Relaxed point defects in YSb3Te6 (R-3m)

Each is one defect in a periodic cell, named by the atoms that it adds and removes. Nearby atoms may have rearranged, and its site needn't be the most stable one. Unless it was free, the lattice is the bulk crystal's, which may come from another functional.

Sb in place of one Y atom (Sb19Te36Y5, charge +2), relaxed in r2SCAN+rVV10:
60
Lattice="-4.3008 -2.4831 -10.4831 8.6016 4.9661 -10.4831 0 -14.8984 0" pbc="T T T"
Y 4.321 -7.458 -19.121
Sb 4.29 -0.022 -18.936
Te 4.266 -9.959 -17.313
Te 2.17 -6.236 -17.28
Te 4.308 -2.497 -17.265
Te 2.125 -13.67 -17.164
Te 0.005 -4.931 -14.255
Te 0.014 -12.408 -14.196
Te 4.293 -12.416 -14.151
Te 2.184 -8.695 -14.204
Te 4.347 -4.998 -14.213
Te 2.164 -1.228 -14.197
Te 6.466 -1.21 -14.202
Te 6.456 -8.706 -14.134
Sb -2.115 -11.127 -12.637
Sb 0.026 -7.491 -12.619
Sb -2.186 -3.7 -12.582
Sb 2.208 -3.71 -12.634
Sb 6.428 -3.677 -12.609
Sb 2.138 -11.154 -12.482
Sb 4.314 -0.014 -12.487
Sb 6.47 3.734 -12.433
Y 4.306 -7.463 -12.323
Y 0.01 0.007 -12.34
Te -2.113 -13.621 -10.487
Te -0.011 -9.903 -10.505
Te 4.253 -9.927 -10.478
Te -2.161 -6.192 -10.462
Te 2.148 -6.222 -10.476
Te 6.457 -6.223 -10.463
Te 0.045 -2.466 -10.486
Te 4.32 -2.503 -10.508
Te 8.587 -2.476 -10.472
Te 2.148 1.24 -10.488
Te 6.429 1.203 -10.475
Y 0.001 -4.943 -8.636
Sb -2.23 -16.182 -8.491
Sb 0.009 -12.413 -8.464
Sb 2.111 -8.669 -8.456
Sb 6.423 -8.687 -8.454
Sb 6.45 -1.283 -8.453
Sb 2.153 -1.232 -8.461
Sb -2.12 -8.707 -8.405
Sb 4.299 -4.93 -8.41
Sb 4.297 -12.411 -8.264
Te -2.124 -11.214 -6.779
Te -0.015 -7.416 -6.791
Te 4.29 -7.432 -6.783
Te -2.19 -3.733 -6.828
Te 2.128 -3.679 -6.778
Te -0.033 -0.019 -6.825
Te 2.147 -11.17 -6.699
Te 4.3 0.003 -6.702
Te 0.031 -9.942 -3.774
Te 2.138 -6.148 -3.736
Te -0.016 -2.476 -3.652
Te 2.152 1.244 -3.744
Sb 0.006 -12.455 -2.098
Y -0.011 -4.954 -1.836
Te -0.01 -14.902 -0.023

Sb in place of one Y atom (Sb19Te36Y5, charge +1, atomic moments summing to 0.6 μB), relaxed in r2SCAN+rVV10:
60
Lattice="-4.3008 -2.4831 -10.4831 8.6016 4.9661 -10.4831 0 -14.8984 0" pbc="T T T"
Y 4.317 -7.451 -19.115
Sb 4.292 -0.011 -18.936
Te 4.274 -9.941 -17.301
Te 2.166 -6.223 -17.283
Te 4.305 -2.491 -17.273
Te 2.136 -13.664 -17.171
Te 0.017 -12.418 -14.18
Te 4.289 -12.418 -14.166
Te 2.183 -8.688 -14.206
Te 4.331 -4.99 -14.203
Te 0.004 -4.938 -14.239
Te 2.155 -1.224 -14.183
Te 6.467 -1.213 -14.204
Te 6.44 -8.7 -14.149
Sb -2.106 -11.14 -12.608
Sb 0.027 -7.492 -12.606
Sb -2.19 -3.702 -12.582
Sb 2.201 -3.7 -12.607
Sb 6.426 -3.678 -12.6
Sb 2.145 -11.156 -12.487
Sb 4.311 -0.01 -12.492
Sb 6.47 3.736 -12.454
Y 0.001 -14.896 -12.337
Y 4.301 -7.459 -12.325
Te -2.131 -13.636 -10.484
Te -0.006 -9.911 -10.501
Te 4.269 -9.92 -10.483
Te -2.155 -6.195 -10.469
Te 2.147 -6.215 -10.478
Te 6.456 -6.215 -10.467
Te 0.025 -2.472 -10.485
Te 4.314 -2.494 -10.504
Te 8.594 -2.48 -10.476
Te 2.141 1.237 -10.49
Te 6.442 1.211 -10.483
Y 0.005 -4.946 -8.631
Sb -2.222 -16.177 -8.476
Sb 0.004 -12.412 -8.46
Sb 2.117 -8.683 -8.475
Sb 6.435 -8.689 -8.45
Sb 6.442 -1.274 -8.475
Sb 2.15 -1.238 -8.458
Sb -2.12 -8.706 -8.41
Sb 4.3 -4.929 -8.413
Sb 4.3 -12.412 -8.287
Te -2.135 -11.2 -6.774
Te -0.005 -7.424 -6.799
Te 4.293 -7.436 -6.791
Te -2.176 -3.736 -6.82
Te 2.134 -3.694 -6.773
Te -0.024 -0.013 -6.817
Te 2.155 -11.174 -6.719
Te 4.301 0.006 -6.724
Te 0.026 -9.941 -3.757
Te 2.151 -13.652 -3.742
Te 2.14 -6.168 -3.719
Te -0.012 -2.487 -3.664
Sb -0.004 -12.459 -2.099
Y -0.01 -4.958 -1.839
Te -0.01 -14.902 -0.023

Sb in place of one Te atom (Sb37Te71Y12, charge -1), relaxed in r2SCAN+rVV10:
120
Lattice="-4.3008 -12.4154 10.4831 -12.9024 2.4831 10.4831 -12.9024 -2.4831 -10.4831" pbc="T T T"
Te -15.085 -3.736 -6.813
Sb -12.902 -2.486 -3.936
Te -15.079 -6.19 -3.73
Te -10.726 -6.195 -3.723
Te -17.199 -2.509 -3.735
Te -8.601 -2.514 -3.734
Sb -12.909 -4.888 -2.221
Sb -14.984 -1.287 -2.225
Sb -10.827 -1.287 -2.248
Sb -15.011 -8.652 -2.071
Sb -19.3 -1.227 -2.074
Sb -6.51 -1.233 -2.07
Y -17.195 -4.957 -1.864
Y -8.615 -4.963 -1.866
Te -15.054 -11.176 -0.014
Te -12.901 -7.465 0.018
Te -17.206 -7.445 -0.021
Te -19.351 -3.728 -0.022
Te -15.052 -3.722 -0.027
Te -10.753 -3.723 -0.026
Te -6.459 -3.732 -0.017
Te -8.592 0.008 0.031
Y -17.198 -9.924 1.836
Y -21.492 -2.485 1.834
Y -12.903 -2.483 1.807
Y -4.312 -2.485 1.827
Sb -12.895 -9.861 2.015
Sb -23.621 -6.225 2.05
Sb -15.018 -6.214 2.027
Sb -10.785 -6.214 2.04
Sb -6.428 -6.222 2.047
Sb -8.613 -2.452 2.029
Sb -25.8 -2.436 2.045
Sb -17.192 -2.446 2.027
Sb -19.336 -13.655 2.057
Sb -15.045 -13.645 2.08
Sb -21.504 -9.917 2.056
Sb -19.372 -6.225 2.064
Te -21.502 -12.414 3.702
Te -17.203 -12.381 3.682
Te -12.915 -12.422 3.695
Te -23.677 -8.704 3.677
Te -19.333 -8.697 3.675
Te -15.075 -8.685 3.664
Te -10.73 -8.699 3.669
Te -25.813 -4.969 3.703
Te -21.501 -4.952 3.678
Te -17.207 -4.97 3.697
Te -8.615 -4.975 3.702
Te -12.906 -4.942 3.664
Te -4.309 -4.947 3.675
Te -23.63 -1.263 3.675
Te -19.363 -1.261 3.665
Te -15.034 -1.26 3.665
Te -10.778 -1.256 3.662
Te -6.445 -1.263 3.671
Te -23.662 -11.163 6.786
Te -19.321 -11.158 6.764
Te -15.081 -11.156 6.756
Te -10.748 -11.17 6.791
Te -6.473 -11.163 6.788
Te -25.801 -7.46 6.789
Te -17.199 -7.469 6.78
Te -12.906 -7.453 6.758
Te -8.604 -7.473 6.783
Te -21.494 -7.444 6.764
Te -4.29 -7.439 6.766
Te -19.37 -3.712 6.779
Te -15.037 -3.715 6.788
Te -10.772 -3.713 6.787
Te -6.432 -3.717 6.788
Te -17.208 0.003 6.762
Te -12.904 -0.02 6.787
Te -8.585 0.004 6.764
Sb -21.493 -9.986 8.42
Sb -12.927 -9.991 8.418
Sb -4.302 -9.968 8.419
Sb -23.69 -6.177 8.425
Sb -19.331 -6.195 8.392
Sb -15.089 -6.196 8.414
Sb -10.734 -6.201 8.401
Sb -6.483 -6.195 8.414
Sb -17.212 -2.519 8.413
Sb -8.604 -2.521 8.417
Sb -15.03 1.261 8.411
Sb -10.78 1.254 8.419
Y -25.804 -9.933 8.625
Y -17.205 -9.942 8.624
Y -8.609 -9.936 8.629
Y -12.907 -2.482 8.631
Te -25.807 -12.416 10.468
Te -21.516 -12.405 10.503
Te -17.201 -12.416 10.46
Te -8.604 -12.415 10.475
Te -23.654 -8.691 10.47
Te -19.348 -8.689 10.468
Te -15.06 -8.691 10.471
Te -10.754 -8.691 10.474
Te -6.453 -8.692 10.472
Te -21.501 -4.963 10.466
Te -17.205 -4.965 10.478
Te -12.905 -4.968 10.475
Te -8.607 -4.968 10.468
Te -15.057 -1.242 10.475
Te -10.752 -1.24 10.475
Y -21.506 -7.453 12.317
Y -12.903 -7.454 12.318
Sb -23.596 -11.201 12.498
Sb -19.379 -11.198 12.524
Sb -15.036 -11.197 12.514
Sb -10.833 -11.217 12.507
Sb -17.204 -7.422 12.529
Sb -15.083 -3.741 12.546
Te -21.504 -9.914 14.153
Te -17.218 -9.937 14.187
Te -12.916 -9.916 14.157
Te -19.374 -6.219 14.155
Te -15.038 -6.223 14.161
Te -15.034 -8.683 17.271
Te -17.205 -9.933 20.946
